Relaxed point defects in Zn2SnGeAs4 (I-4)

Each is one defect in a periodic cell, named by the atoms that it adds and removes. Nearby atoms may have rearranged, and its site needn't be the most stable one. Unless it was free, the lattice is the bulk crystal's, which may come from another functional.

P in place of one Ge atom (As24Ge5PSn6Zn12, atomic moments summing to 0.5 μB), relaxed in HSE06:
48
Lattice="2.8841 -8.6522 -5.7471 2.8841 8.6522 -5.7471 8.6522 -2.8841 5.7471" pbc="T T T"
Zn 5.747 -2.863 -8.638
Zn 5.767 2.874 -8.629
As 7.268 -4.261 -7.291
As 10.007 -1.49 -7.256
As 4.241 4.272 -7.26
As 4.244 -1.485 -7.238
As 7.295 1.491 -7.247
Sn 5.765 -5.753 -5.766
Zn 8.653 -2.902 -5.76
Sn 5.754 5.764 -5.756
Zn 2.889 -2.884 -5.734
Zn 14.417 -2.886 -5.744
Sn 5.782 0.001 -5.741
Zn 2.897 2.892 -5.733
Zn 8.646 2.876 -5.731
As 7.254 -7.283 -4.27
As 10.06 -4.259 -4.266
As 7.255 -1.543 -4.255
As 13.017 -1.524 -4.259
As 10.063 1.517 -4.254
As 4.287 7.293 -4.255
As 4.285 -4.251 -4.245
As 4.33 1.553 -4.221
As 7.204 4.221 -4.239
Ge 5.771 -8.643 -2.877
Zn 8.651 -5.766 -2.884
Ge 5.768 -2.888 -2.862
Ge 11.54 -2.887 -2.865
Zn 2.896 0.013 -2.861
Zn 8.682 -0.035 -2.895
Zn 8.637 5.747 -2.869
P 5.773 2.883 -2.842
As 10.176 -7.154 -1.498
As 7.126 -4.382 -1.493
As 4.412 -1.398 -1.494
As 10.189 -1.4 -1.49
As 7.155 1.341 -1.532
As 1.357 1.394 -1.499
As 10.171 4.365 -1.494
Sn 8.652 -8.653 -0.013
Sn 8.646 -2.879 -0.002
Zn 5.78 -0.008 0.004
Sn 8.646 2.852 -0.018
As 10.145 -4.392 1.495
As 7.161 -1.375 1.508
As 10.14 1.356 1.501
Ge 8.655 -5.759 2.876
Ge 8.648 0.002 2.883

P in place of one Ge atom (As24Ge5PSn6Zn12, charge -1), relaxed in HSE06:
48
Lattice="2.8841 -8.6522 -5.7471 2.8841 8.6522 -5.7471 8.6522 -2.8841 5.7471" pbc="T T T"
Zn 5.717 -2.837 -8.635
Zn 5.739 2.866 -8.621
As 7.187 -4.2 -7.299
As 9.982 -1.493 -7.265
As 7.28 1.479 -7.256
As 4.219 4.284 -7.265
As 4.236 -1.488 -7.239
Sn 5.757 -5.718 -5.775
Zn 8.604 -2.919 -5.774
Zn 8.627 2.9 -5.754
Zn 2.879 -2.892 -5.735
Sn 5.764 0.004 -5.729
Zn 2.891 2.874 -5.744
As 7.252 -7.285 -4.302
As 10.075 -4.28 -4.32
As 7.245 -1.544 -4.255
As 13.002 -1.536 -4.269
As 10.037 1.513 -4.28
As 7.182 4.237 -4.282
As 4.269 7.292 -4.274
As 4.258 -4.262 -4.228
As 4.33 1.573 -4.234
Ge 5.76 -8.641 -2.903
Zn 8.66 -5.763 -2.923
Ge 5.755 -2.885 -2.868
Ge 11.531 -2.915 -2.87
Zn 8.709 -0.074 -2.898
Zn 2.905 0.038 -2.892
Zn 8.6 5.706 -2.869
P 5.779 2.889 -2.808
As 10.168 -7.163 -1.511
As 7.135 -4.383 -1.517
As 4.406 -1.378 -1.512
As 10.193 -1.421 -1.51
As 7.222 1.2 -1.514
As 1.361 1.394 -1.491
As 10.139 4.323 -1.49
Sn 8.637 -8.659 -0.025
Sn 2.871 -2.876 -0.031
Sn 8.635 -2.872 -0.009
Zn 5.816 -0.05 0.022
Sn 8.641 2.754 -0.034
Zn 11.511 5.757 -0.021
As 10.134 -4.389 1.487
As 10.165 1.34 1.52
As 7.153 -1.414 1.554
Ge 8.634 -5.764 2.853
Ge 8.657 -0.009 2.883

S in place of one As atom (As23Ge6SSn6Zn12, charge -1), relaxed in r2SCAN:
48
Lattice="2.8841 -8.6522 -5.7471 2.8841 8.6522 -5.7471 8.6522 -2.8841 5.7471" pbc="T T T"
Zn 5.8 -2.848 -8.586
As 7.278 -4.232 -7.287
As 4.243 -1.506 -7.267
As 9.978 -1.489 -7.265
As 7.283 1.52 -7.261
As 4.241 4.315 -7.262
Sn 5.783 -5.711 -5.776
Zn 8.589 -2.867 -5.765
Zn 14.37 -2.876 -5.769
Sn 5.71 0.048 -5.755
Sn 11.485 0.015 -5.755
As 7.291 -7.269 -4.296
As 10.023 -4.274 -4.316
As 4.255 -4.237 -4.256
As 7.243 -1.473 -4.267
As 13.009 -1.503 -4.269
As 4.227 1.608 -4.326
As 9.98 1.566 -4.276
As 7.172 4.291 -4.292
As 4.241 7.317 -4.284
Zn 2.894 0.083 -2.963
Ge 5.754 -8.626 -2.91
Zn 2.867 -5.753 -2.878
Zn 8.648 -5.755 -2.892
Ge 11.536 -2.923 -2.899
Ge 5.756 -2.844 -2.889
Zn 8.695 -0.038 -2.906
Zn 8.573 5.7 -2.877
Ge 5.861 2.773 -2.768
As 10.172 -1.415 -1.554
As 4.439 -1.273 -1.558
As 10.159 -7.147 -1.496
As 7.121 -4.363 -1.523
As 1.367 1.378 -1.48
As 10.118 4.337 -1.501
S 7.612 0.97 -1.09
Zn 11.5 0.007 -0.073
Zn 11.531 -5.759 -0.004
Zn 5.708 -5.676 -0.004
Sn 8.641 -2.865 -0.008
Sn 2.912 -2.798 -0.049
Zn 5.848 -0.077 0.071
Sn 8.753 2.785 0.096
As 10.149 -4.387 1.477
As 7.152 -1.448 1.599
As 10.25 1.325 1.589
Ge 8.638 -5.756 2.846
Ge 8.659 -0.013 2.903

S in place of one As atom (As23Ge6SSn6Zn12, atomic moments summing to 0.6 μB), loosely relaxed in r2SCAN:
48
Lattice="2.8841 -8.6522 -5.7471 2.8841 8.6522 -5.7471 8.6522 -2.8841 5.7471" pbc="T T T"
Zn 5.771 -2.857 -8.619
Zn 5.764 2.887 -8.619
As 4.234 -1.507 -7.26
As 10.001 -1.496 -7.259
As 7.301 1.506 -7.262
As 4.257 4.296 -7.254
As 7.261 -4.221 -7.245
Sn 5.769 -5.748 -5.755
Zn 14.392 -2.886 -5.752
Sn 5.755 0.01 -5.765
Zn 2.887 -2.888 -5.743
Zn 8.632 -2.858 -5.744
Sn 11.504 0.003 -5.739
As 7.298 -7.284 -4.291
As 10.019 -4.273 -4.286
As 13.027 -1.515 -4.256
As 4.233 1.53 -4.307
As 7.239 4.266 -4.286
As 4.258 7.298 -4.271
As 4.261 -4.247 -4.248
As 7.263 -1.489 -4.239
As 9.993 1.529 -4.243
Ge 5.774 -8.644 -2.904
Zn 8.649 -5.776 -2.879
Ge 5.768 -2.873 -2.878
Ge 11.528 -2.899 -2.89
Zn 2.889 0.025 -2.911
Ge 5.743 2.887 -2.872
Zn 8.609 5.75 -2.889
Zn 8.653 -0.015 -2.833
As 10.164 -7.153 -1.488
As 7.133 -4.383 -1.509
As 10.166 -1.402 -1.511
As 4.445 -1.321 -1.534
As 1.365 1.369 -1.487
As 10.145 4.364 -1.515
S 7.328 1.304 -1.337
Zn 11.534 0.004 -0.053
Zn 5.753 -5.742 -0.005
Sn 8.654 -2.892 0.006
Sn 2.91 -2.832 -0.026
Zn 5.855 -0.024 0.006
Sn 8.735 2.841 0.068
As 10.159 -4.41 1.493
As 7.16 -1.393 1.529
As 10.208 1.315 1.539
Ge 8.646 -5.771 2.858
Ge 8.653 -0.014 2.902

S in place of one As atom (As63Ge16SSn16Zn32, charge +1), relaxed in r2SCAN:
128
Lattice="0 -11.5363 -11.4942 -11.5363 0 -11.4942 11.5363 0 -11.4942" pbc="T T T"
As 1.522 -10.035 -30.241
As -1.51 -10.037 -27.231
As 4.254 -10.007 -27.23
As 1.523 -7.305 -27.246
Ge -0.039 -8.621 -25.895
As -4.415 -10.155 -24.488
As 7.139 -10.154 -24.482
S 1.364 -10.038 -24.495
As -1.363 -7.158 -24.462
As 4.391 -7.153 -24.509
As 1.359 -4.379 -24.487
Zn 0.02 -11.524 -23.018
Sn -2.911 -8.657 -22.978
Zn -0.004 -5.746 -22.995
Sn 2.88 -2.882 -22.986
Sn 2.923 -8.617 -22.94
As -7.145 -10.18 -21.495
As -1.371 -10.168 -21.508
As 4.396 -10.207 -21.497
As 10.163 -10.181 -21.492
As -4.404 -7.12 -21.487
As 1.343 -7.126 -21.487
As 7.142 -7.128 -21.499
As -1.382 -4.405 -21.487
As 4.387 -4.411 -21.494
As 1.372 -1.358 -21.492
Zn -5.773 -8.659 -20.113
Zn -0.016 -8.664 -20.095
Zn 5.771 -8.646 -20.113
Ge -8.656 -5.774 -20.115
Ge -2.888 -5.769 -20.113
Ge 2.89 -5.768 -20.111
Zn -5.768 -2.888 -20.107
Zn 0.004 -2.885 -20.111
Zn 5.768 -2.889 -20.112
Ge -2.879 -0.001 -20.115
As -4.247 -10.035 -18.74
As 1.518 -10.034 -18.732
As 7.29 -10.039 -18.734
As -7.287 -7.271 -18.736
As -1.526 -7.268 -18.732
As 4.246 -7.275 -18.734
As 10.014 -7.274 -18.742
As -4.247 -4.267 -18.733
As 1.517 -4.267 -18.732
As 7.288 -4.27 -18.74
As -1.52 -1.506 -18.734
As 4.245 -1.505 -18.743
Zn -8.643 -8.667 -17.262
Sn 0.011 -0.004 -17.254
Zn -2.885 -8.658 -17.246
Zn 2.881 -8.651 -17.243
Zn 8.649 -8.644 -17.242
Sn -5.77 -5.768 -17.238
Sn -0.001 -5.771 -17.233
Sn 5.77 -5.769 -17.241
Sn 11.521 -5.764 -17.246
Zn -2.885 -2.885 -17.244
Zn 2.889 -2.878 -17.24
Sn 5.767 -0.011 -17.243
As -1.51 -10.009 -15.743
As 4.252 -10.012 -15.743
As -4.259 -7.293 -15.746
As 1.508 -7.295 -15.742
As 7.27 -7.296 -15.74
As -7.28 -4.24 -15.75
As -1.51 -4.241 -15.743
As 4.257 -4.248 -15.745
As 10.024 -4.241 -15.742
As -4.267 -1.533 -15.747
As 1.502 -1.516 -15.731
As 7.28 -1.525 -15.747
Ge -5.755 -8.661 -14.372
Ge 0.001 -8.656 -14.368
Ge 5.757 -8.652 -14.37
Zn -2.882 -5.771 -14.361
Zn 2.884 -5.774 -14.364
Zn 8.648 -5.768 -14.372
Zn -8.668 -5.749 -14.377
Ge -5.774 -2.886 -14.366
Ge -0.001 -2.892 -14.365
Ge 5.767 -2.885 -14.382
Zn -8.657 -0.003 -14.363
Zn -2.906 -0.016 -14.354
Zn 2.899 -0.017 -14.369
As 1.362 -10.156 -12.99
As -1.361 -7.153 -12.992
As 4.402 -7.152 -12.987
As -4.401 -4.385 -12.99
As 1.364 -4.391 -12.99
As 7.126 -4.382 -12.987
As -7.135 -1.383 -12.99
As -1.35 -1.37 -13
As 4.406 -1.388 -12.973
As 10.173 -1.38 -12.991
Sn -2.876 -8.651 -11.49
Sn 2.881 -8.655 -11.493
Zn -5.775 -5.767 -11.501
Zn -0.001 -5.773 -11.5
Zn 5.761 -5.766 -11.502
Sn -2.879 -2.876 -11.483
Sn 2.888 -2.901 -11.489
Sn 8.652 -2.881 -11.496
Zn -5.774 -0.003 -11.5
Zn 5.792 -0.012 -11.504
As 1.375 -7.128 -9.998
As -1.375 -4.414 -10.001
As 4.393 -4.414 -9.989
As -4.396 -1.357 -9.998
As 7.148 -1.364 -9.987
As 1.385 -1.345 -10.017
Zn -0.001 -8.652 -8.623
Ge -2.889 -5.769 -8.625
Zn -0.005 -2.876 -8.632
Ge -8.651 -0.003 -8.628
Ge -2.879 -0.009 -8.627
Ge 2.878 -0.006 -8.607
As 1.517 -4.266 -7.249
As -1.518 -1.504 -7.245
As 4.248 -1.507 -7.24
Zn -2.886 -2.888 -5.759
Zn 2.874 -2.883 -5.755
Sn -0.005 0 -5.742
Sn 5.763 0 -5.74
As 1.505 -1.524 -4.252
Ge -0.004 -2.879 -2.878
Zn -2.88 -0.001 -2.873
Zn 0.001 0 -0.007

S in place of one As atom (As23Ge6SSn6Zn12, charge +1), relaxed in HSE06:
48
Lattice="2.8841 -8.6522 -5.7471 2.8841 8.6522 -5.7471 8.6522 -2.8841 5.7471" pbc="T T T"
Zn 5.769 -2.885 -8.643
As 4.244 -1.502 -7.256
As 10.007 -1.495 -7.258
As 7.309 1.494 -7.265
As 7.285 -4.284 -7.221
As 4.266 4.275 -7.247
Sn 5.785 -0.006 -5.78
Sn 5.741 -5.782 -5.748
Zn 2.891 -2.885 -5.739
Zn 8.653 -2.859 -5.733
Zn 14.404 -2.898 -5.741
Sn 11.518 -0.009 -5.746
Zn 2.927 2.881 -5.734
As 7.266 -7.283 -4.277
As 13.014 -1.525 -4.258
As 7.275 4.236 -4.257
As 4.292 7.284 -4.26
As 10.029 -4.256 -4.25
As 4.287 -4.246 -4.249
As 7.246 -1.505 -4.235
As 4.309 1.482 -4.234
As 10.048 1.524 -4.234
Ge 5.78 -8.654 -2.888
Zn 2.888 -5.777 -2.887
Zn 8.643 -5.785 -2.866
Ge 5.771 -2.887 -2.866
Ge 11.536 -2.883 -2.874
Zn 2.87 -0.018 -2.866
Zn 8.666 -0.012 -2.872
Ge 5.738 2.924 -2.894
Ge 11.55 2.874 -2.865
As 10.165 -7.158 -1.481
As 7.131 -4.377 -1.502
As 4.43 -1.382 -1.505
As 10.185 -1.392 -1.473
As 1.343 1.378 -1.506
S 7.131 1.52 -1.504
As 10.164 4.373 -1.534
Zn 5.782 -5.782 -0.006
Sn 2.896 -2.876 -0.004
Sn 8.653 -2.894 -0.001
Zn 5.8 0.022 -0.028
Sn 8.689 2.92 0.025
As 10.137 -4.414 1.494
As 7.179 -1.344 1.472
As 10.127 1.33 1.485
Zn 5.761 -2.856 2.848
Ge 8.633 0.001 2.897

S in place of one As atom (As23Ge6SSn6Zn12, atomic moments summing to 0.6 μB), relaxed in HSE06:
48
Lattice="2.8841 -8.6522 -5.7471 2.8841 8.6522 -5.7471 8.6522 -2.8841 5.7471" pbc="T T T"
Zn 5.777 -2.859 -8.616
As 4.238 -1.494 -7.26
As 9.998 -1.484 -7.262
As 7.298 1.495 -7.262
As 4.256 4.31 -7.26
As 7.269 -4.244 -7.248
Sn 5.769 -5.749 -5.758
Zn 14.392 -2.891 -5.751
Sn 5.754 0.014 -5.768
Zn 2.891 -2.889 -5.74
Zn 8.634 -2.863 -5.742
Sn 11.502 0.003 -5.744
As 7.279 -7.285 -4.293
As 10.045 -4.272 -4.281
As 13.004 -1.518 -4.262
As 4.244 1.532 -4.313
As 7.212 4.274 -4.291
As 4.28 7.3 -4.268
As 4.286 -4.247 -4.246
As 7.247 -1.485 -4.242
As 10.016 1.532 -4.246
Ge 5.774 -8.638 -2.9
Zn 2.878 -5.768 -2.88
Zn 8.648 -5.775 -2.881
Ge 5.771 -2.867 -2.876
Ge 11.532 -2.898 -2.885
Zn 2.883 0.026 -2.914
Ge 5.739 2.884 -2.886
Zn 8.608 5.746 -2.888
Zn 8.655 -0.007 -2.835
As 10.164 -7.164 -1.486
As 7.13 -4.369 -1.511
As 10.163 -1.416 -1.515
As 4.445 -1.328 -1.534
As 1.363 1.382 -1.487
As 10.14 4.342 -1.51
S 7.338 1.32 -1.32
Zn 11.531 0.006 -0.054
Zn 5.748 -5.739 -0.001
Sn 8.652 -2.893 0.001
Sn 2.904 -2.824 -0.036
Zn 5.859 -0.028 0.018
Sn 8.732 2.832 0.071
As 10.137 -4.411 1.49
As 7.185 -1.401 1.537
As 10.195 1.312 1.547
Ge 8.645 -5.769 2.861
Ge 8.652 -0.012 2.907

S in place of one As atom (As23Ge6SSn6Zn12, charge -1), relaxed in HSE06:
48
Lattice="2.8841 -8.6522 -5.7471 2.8841 8.6522 -5.7471 8.6522 -2.8841 5.7471" pbc="T T T"
Zn 5.811 -2.854 -8.572
As 7.302 -4.262 -7.295
As 4.244 -1.495 -7.265
As 9.975 -1.475 -7.271
As 7.28 1.506 -7.257
As 4.239 4.337 -7.269
Sn 5.784 -5.707 -5.784
Zn 8.596 -2.875 -5.764
Zn 14.375 -2.878 -5.763
Sn 11.482 0.014 -5.759
Sn 5.696 0.057 -5.757
As 7.267 -7.27 -4.301
As 10.051 -4.276 -4.309
As 4.279 -4.238 -4.251
As 7.219 -1.47 -4.278
As 12.986 -1.506 -4.27
As 4.241 1.628 -4.328
As 9.998 1.565 -4.278
As 7.132 4.29 -4.298
As 4.263 7.313 -4.277
Zn 2.895 0.091 -2.975
Ge 5.753 -8.62 -2.908
Zn 2.864 -5.753 -2.881
Zn 8.645 -5.757 -2.895
Ge 11.536 -2.92 -2.891
Ge 5.759 -2.84 -2.887
Zn 8.682 -0.033 -2.907
Zn 8.561 5.695 -2.888
Ge 5.886 2.743 -2.766
As 10.164 -1.425 -1.56
As 4.433 -1.281 -1.565
As 10.158 -7.159 -1.494
As 7.12 -4.35 -1.525
As 1.367 1.391 -1.483
As 10.114 4.327 -1.502
S 7.633 0.971 -1.057
Sn 2.907 -2.789 -0.06
Zn 11.501 0.01 -0.078
Zn 11.533 -5.761 0.003
Zn 5.703 -5.674 0
Sn 8.639 -2.863 -0.013
Zn 5.845 -0.081 0.075
Sn 8.762 2.784 0.102
As 10.126 -4.385 1.476
As 7.173 -1.45 1.602
As 10.245 1.322 1.599
Ge 8.632 -5.75 2.845
Ge 8.66 -0.009 2.906

Al in place of one Zn atom (AlAs24Ge6Sn6Zn11, charge -1), relaxed in r2SCAN:
48
Lattice="2.8841 -8.6522 -5.7471 2.8841 8.6522 -5.7471 8.6522 -2.8841 5.7471" pbc="T T T"
Zn 5.75 -2.864 -8.666
Ge 8.637 -0.024 -8.562
As 7.294 -4.213 -7.275
As 4.279 4.169 -7.307
As 10.123 -1.559 -7.193
As 4.294 -1.477 -7.24
As 7.284 1.594 -7.21
Sn 5.802 -5.756 -5.761
Zn 2.902 -2.867 -5.783
Zn 8.709 -2.905 -5.734
Sn 5.793 0.062 -5.743
Zn 2.894 2.897 -5.734
Zn 8.658 2.917 -5.699
As 4.234 7.253 -4.355
As 7.252 -7.281 -4.26
As 4.28 -4.23 -4.288
As 7.309 -1.498 -4.277
As 10.083 1.518 -4.263
As 10.012 -4.266 -4.184
As 13.144 -1.505 -4.235
As 4.259 1.531 -4.226
As 7.253 4.293 -4.24
Zn 2.987 -5.762 -2.888
Zn 8.612 -5.789 -2.884
Ge 5.793 -2.867 -2.903
Ge 11.564 -2.875 -2.87
Zn 2.893 -0.034 -2.915
Zn 8.678 0.023 -2.891
Ge 5.77 2.913 -2.873
As 10.08 4.401 -1.554
As 10.169 -7.125 -1.517
As 7.115 -4.381 -1.512
As 4.404 -1.394 -1.529
As 10.187 -1.355 -1.5
As 1.38 1.378 -1.546
As 7.139 1.39 -1.514
Sn 2.861 -2.93 -0.073
Sn 8.714 -8.669 -0.003
Sn 8.658 -2.883 -0.028
Zn 5.737 0.026 -0.023
Sn 8.609 2.907 0.026
As 7.118 -1.376 1.435
As 10.166 -4.405 1.452
As 10.145 1.379 1.479
Zn 5.751 -2.841 2.846
Ge 8.608 0.004 2.836
Ge 8.697 -5.774 2.903
Al 8.629 -2.909 5.674

Al in place of one Zn atom (AlAs24Ge6Sn6Zn11, atomic moments summing to 0.6 μB), relaxed in r2SCAN:
48
Lattice="2.8841 -8.6522 -5.7471 2.8841 8.6522 -5.7471 8.6522 -2.8841 5.7471" pbc="T T T"
Zn 5.742 -2.889 -8.632
Ge 8.644 0.015 -8.592
As 7.284 -4.25 -7.262
As 4.259 4.216 -7.261
As 4.266 -1.502 -7.231
As 10.048 -1.528 -7.235
As 7.264 1.542 -7.221
Zn 8.662 -2.89 -5.75
Sn 5.789 -5.761 -5.736
Sn 5.77 0.023 -5.731
Zn 2.885 2.875 -5.737
Zn 8.647 2.895 -5.73
As 7.28 -7.287 -4.263
As 4.264 -4.247 -4.263
As 7.282 -1.52 -4.261
As 10.047 1.519 -4.258
As 4.25 7.263 -4.286
As 10.017 -4.244 -4.229
As 13.069 -1.509 -4.239
As 4.253 1.522 -4.229
As 7.266 4.261 -4.239
Zn 2.927 -5.761 -2.866
Zn 8.638 -5.77 -2.886
Ge 5.776 -2.885 -2.882
Ge 11.546 -2.898 -2.86
Zn 2.89 -0.034 -2.891
Zn 8.664 -0.002 -2.89
Ge 5.768 2.892 -2.87
As 10.168 -7.137 -1.513
As 7.123 -4.395 -1.507
As 4.408 -1.389 -1.51
As 10.18 -1.376 -1.505
As 1.372 1.376 -1.513
As 7.145 1.383 -1.512
As 10.122 4.383 -1.522
Sn 8.662 -8.653 -0.02
Zn 11.539 -5.774 -0.008
Sn 2.882 -2.913 -0.034
Sn 8.655 -2.894 -0.017
Zn 5.765 0.01 -0.017
Sn 8.625 2.883 0.032
Al 11.518 5.751 -0.022
As 10.162 -4.41 1.474
As 7.13 -1.383 1.46
As 10.151 1.353 1.493
Ge 8.682 -5.781 2.885
Zn 5.754 -2.857 2.864
Ge 8.614 -0.006 2.853

Al in place of one Zn atom (AlAs64Ge16Sn16Zn31, charge +1), relaxed in r2SCAN:
128
Lattice="0 -11.5363 -11.4942 -11.5363 0 -11.4942 11.5363 0 -11.4942" pbc="T T T"
As 1.516 -10.033 -30.22
As -1.513 -10.009 -27.234
As 4.253 -10.01 -27.238
As 1.506 -7.295 -27.237
Ge -5.764 -8.656 -25.862
Ge 0 -8.655 -25.862
Zn -2.88 -5.774 -25.859
As -4.402 -10.154 -24.484
As 1.362 -10.155 -24.485
As 7.119 -10.154 -24.487
As -1.364 -7.155 -24.485
As 4.406 -7.152 -24.481
As 1.365 -4.401 -24.488
Zn 5.754 -11.533 -22.995
Sn -2.882 -8.654 -22.983
Sn 2.882 -8.655 -22.989
Sn -8.636 -8.639 -22.955
Zn 0.002 -5.783 -22.996
Sn -2.904 -2.899 -22.955
As -7.129 -10.182 -21.489
As -1.374 -10.18 -21.493
As 4.387 -10.177 -21.491
As 10.148 -10.16 -21.487
As -4.395 -7.126 -21.496
As 1.375 -7.132 -21.49
As 7.141 -7.129 -21.481
As -1.375 -4.426 -21.494
As 4.391 -4.406 -21.481
As 1.385 -1.378 -21.486
Ge -8.646 -11.512 -20.106
Zn -0.001 -8.657 -20.114
Zn 5.76 -8.659 -20.109
Zn -11.512 -8.632 -20.096
Zn -5.761 -8.645 -20.107
Ge -8.648 -5.764 -20.112
Ge -2.89 -5.776 -20.112
Ge 2.879 -5.774 -20.115
Zn -5.777 -2.895 -20.105
Zn -0.026 -2.908 -20.095
Ge -2.893 -0.026 -20.105
As -4.248 -10.037 -18.74
As 1.522 -10.035 -18.74
As 7.294 -10.034 -18.74
As -7.288 -7.27 -18.738
As -1.519 -7.274 -18.74
As 4.246 -7.27 -18.735
As 10.013 -7.267 -18.735
As -4.248 -4.269 -18.737
As 1.522 -4.27 -18.734
As 7.289 -4.267 -18.734
As -1.517 -1.505 -18.726
As 4.24 -1.504 -18.74
Zn -2.895 -8.644 -17.255
Zn -8.643 -2.892 -17.255
Sn -5.773 -11.529 -17.24
Zn 2.881 -8.655 -17.25
Zn 8.654 -8.653 -17.244
Zn -8.649 -8.643 -17.243
Sn -11.53 -5.765 -17.236
Sn -5.768 -5.768 -17.24
Sn -0.008 -5.771 -17.236
Sn 5.767 -5.768 -17.237
Zn -2.891 -2.891 -17.243
Zn 2.88 -2.883 -17.244
Sn -5.766 -0.007 -17.239
Sn -0.001 0.001 -17.223
As -1.516 -10.01 -15.759
As 4.261 -10.007 -15.747
As -4.262 -7.293 -15.746
As 1.509 -7.302 -15.74
As 7.276 -7.294 -15.745
As -7.276 -4.244 -15.746
As -1.51 -4.241 -15.744
As 4.257 -4.243 -15.744
As 10.024 -4.234 -15.74
As -4.256 -1.526 -15.743
As 1.509 -1.527 -15.741
As 7.273 -1.528 -15.747
Zn -2.905 -11.512 -14.386
Ge -5.776 -8.648 -14.376
Ge -0.028 -8.645 -14.38
Zn -8.643 -5.778 -14.372
Zn -2.894 -5.759 -14.373
Zn 2.879 -5.765 -14.365
Ge -11.511 -2.893 -14.38
Ge -5.763 -2.89 -14.376
Ge -0.002 -2.884 -14.368
Ge 5.762 -2.882 -14.368
Zn -8.631 -0.026 -14.386
Zn -2.882 -0.002 -14.362
Zn 2.881 -0.001 -14.362
As 1.381 -10.146 -12.999
As 4.399 -7.154 -12.996
As -1.366 -7.137 -12.993
As -4.406 -4.385 -12.986
As 1.363 -4.382 -12.991
As 7.136 -4.385 -12.996
As -7.119 -1.384 -12.992
As -1.362 -1.381 -12.991
As 4.401 -1.383 -12.989
As 10.154 -1.392 -12.997
Sn -2.905 -8.631 -11.518
Zn -5.769 -5.766 -11.497
Zn -0.002 -5.752 -11.501
Zn 5.767 -5.768 -11.504
Sn -8.634 -2.904 -11.519
Sn -2.883 -2.88 -11.495
Sn 2.881 -2.882 -11.489
Zn -5.754 -0.003 -11.5
Zn -0.001 0.001 -11.501
As 1.371 -7.111 -9.999
As -1.378 -4.404 -9.997
As 4.391 -4.411 -10.002
As -4.39 -1.36 -9.996
As 1.372 -1.356 -9.998
As 7.125 -1.355 -9.994
Ge -2.882 -5.763 -8.622
Zn -5.762 -2.879 -8.614
Zn 0.001 -2.881 -8.62
Ge -2.883 0.001 -8.625
Ge 2.881 -0.002 -8.624
As 1.519 -4.265 -7.246
As -1.521 -1.502 -7.247
As 4.247 -1.501 -7.246
Zn -2.884 -2.878 -5.756
Sn -0.001 0 -5.757
As 1.513 -1.527 -4.265
Al -0.001 -0.001 -0.007

Al in place of one Zn atom (AlAs24Ge6Sn6Zn11, charge +1), loosely relaxed in HSE06:
48
Lattice="2.8841 -8.6522 -5.7471 2.8841 8.6522 -5.7471 8.6522 -2.8841 5.7471" pbc="T T T"
Zn 5.74 -2.902 -8.624
As 7.284 -4.278 -7.255
As 9.99 -1.493 -7.264
As 4.245 4.26 -7.254
As 4.247 -1.499 -7.249
As 7.286 1.5 -7.231
Sn 5.773 -5.757 -5.735
Zn 2.891 -2.888 -5.742
Zn 8.64 -2.884 -5.747
Sn 5.76 -0.003 -5.748
Zn 2.892 2.868 -5.742
Al 2.886 8.648 -5.744
As 7.258 -7.292 -4.26
As 10.049 -4.246 -4.259
As 7.252 -1.522 -4.257
As 13.014 -1.517 -4.267
As 4.287 7.278 -4.257
As 4.289 -4.241 -4.249
As 4.285 1.518 -4.244
As 10.061 1.521 -4.246
As 7.248 4.25 -4.249
Ge 5.76 -8.619 -2.867
Zn 2.909 -5.765 -2.877
Zn 8.645 -5.763 -2.882
Ge 5.774 -2.878 -2.866
Ge 11.534 -2.907 -2.867
Zn 2.892 -0.026 -2.889
Zn 8.658 -0.011 -2.885
Ge 5.766 2.885 -2.867
As 10.176 -7.15 -1.505
As 7.126 -4.38 -1.507
As 4.418 -1.385 -1.5
As 10.19 -1.394 -1.512
As 1.363 1.388 -1.502
As 7.137 1.389 -1.514
As 10.171 4.369 -1.495
Sn 8.634 -8.638 -0.04
Zn 5.777 -5.761 0.014
Sn 2.897 -2.895 -0.036
Sn 8.656 -2.887 -0.025
Zn 5.782 0.002 0.001
Sn 8.636 2.865 0.016
As 10.138 -4.404 1.48
As 7.174 -1.375 1.482
As 10.134 1.338 1.493
Ge 8.679 -5.771 2.871
Zn 5.757 -2.862 2.857
Ge 8.623 -0.001 2.874

Al in place of one Zn atom (AlAs24Ge6Sn6Zn11, atomic moments summing to 0.5 μB), relaxed in HSE06:
48
Lattice="2.8841 -8.6522 -5.7471 2.8841 8.6522 -5.7471 8.6522 -2.8841 5.7471" pbc="T T T"
Zn 5.737 -2.885 -8.65
Ge 8.629 0.004 -8.591
As 7.281 -4.253 -7.266
As 4.251 4.225 -7.28
As 4.267 -1.487 -7.235
As 10.062 -1.521 -7.226
As 7.274 1.544 -7.207
Zn 2.894 -2.89 -5.754
Sn 5.787 -5.753 -5.737
Zn 8.676 -2.894 -5.744
Sn 5.767 0.034 -5.739
Zn 2.893 2.874 -5.735
Zn 8.654 2.902 -5.712
As 7.25 -7.28 -4.263
As 4.291 -4.239 -4.256
As 7.263 -1.515 -4.271
As 10.083 1.514 -4.254
As 4.243 7.258 -4.321
As 10.042 -4.253 -4.219
As 13.071 -1.527 -4.227
As 4.269 1.519 -4.221
As 7.233 4.269 -4.242
Zn 2.941 -5.764 -2.865
Zn 8.633 -5.779 -2.879
Ge 5.78 -2.873 -2.881
Ge 11.552 -2.902 -2.859
Zn 2.884 -0.034 -2.881
Zn 8.667 0 -2.895
Ge 5.762 2.899 -2.866
As 10.17 -7.162 -1.503
As 7.12 -4.375 -1.505
As 4.411 -1.402 -1.5
As 10.19 -1.391 -1.509
As 1.354 1.396 -1.504
As 7.141 1.399 -1.52
As 10.119 4.365 -1.531
Sn 8.676 -8.676 -0.011
Sn 2.866 -2.914 -0.048
Sn 8.659 -2.891 -0.022
Zn 5.764 0.021 -0.007
Sn 8.621 2.882 0.026
Al 11.504 5.74 -0.032
As 10.145 -4.411 1.473
As 7.155 -1.379 1.462
As 10.126 1.345 1.49
Ge 8.686 -5.777 2.885
Zn 5.75 -2.858 2.858
Ge 8.611 -0.006 2.857
